Relaxed surfaces of Sc6VO12 (R-3)

Miller indices refer to the conventional cell with roughly a = 9.2 Å, c = 8.8 Å. A slab's termination, or an adsorbate's site, needn't be the most stable one. Unless it was free, the lattice is the bulk crystal's, which may come from another functional.

A (11-20) slab (36 O, 18 Sc and 3 V atoms, net moment 3 μB), relaxed in r2SCAN with the first 22 atoms held:
57
Lattice="6.0194 0 0 -1.841 7.6155 0 0 0 28.4263" pbc="T T F"
O 1.786 0.174 11.836
O 4.038 3.763 12.02
Sc 3.262 1.743 12.079
O 5.432 1.475 12.282
O 1.199 5.321 12.405
Sc -0.005 3.535 12.628
O 3.918 6.605 12.84
O 1.852 2.914 13.148
Sc 2.966 4.748 13.429
Sc 0.292 6.675 13.696
O 3.247 0.894 13.978
O -0.66 4.818 14.286
Sc 5.104 0.272 14.498
O 2.059 6.103 14.72
O -0.333 2.332 14.844
Sc 1.837 2.065 15.046
O 1.061 0.045 15.105
O 3.313 3.634 15.29
V -0.92 3.808 15.848
O 0.865 3.981 16.406
Sc 2.342 5.55 16.65
O 3.118 7.57 16.591
O 3.439 7.477 7.38
Sc 2.726 5.693 7.657
O 2.174 1.445 7.772
O 4.663 5.245 8.106
Sc -0.772 7.358 8.294
O 5.281 2.674 8.405
O 1.168 6.668 8.463
Sc 3.972 0.947 8.604
Sc 1.368 2.673 9.191
O 2.379 4.519 9.227
O 0.336 1.003 9.748
Sc 4.363 3.961 9.886
O 3.194 2.156 10.093
O -0.995 6.102 10.132
Sc 1.065 5.712 10.427
O 0.274 3.751 10.594
O 2.571 7.266 10.655
V 5.953 0.057 11.412
O 2.138 1.508 17.04
O 4.491 5.281 17.012
Sc -0.912 7.345 17.089
O 4.885 2.761 17.432
O 0.903 6.65 17.801
Sc 3.864 0.952 18.015
Sc 1.081 2.863 18.244
O 2.357 4.603 18.573
O 0.192 0.961 18.817
Sc 4.323 4.164 18.858
O 3.067 2.474 19.393
O 0.112 3.912 19.633
Sc 0.953 5.748 19.572
O -1.149 6.103 19.819
O 2.235 7.358 19.99
V 3.98 7.569 20.207
O 0.244 0.586 21.593
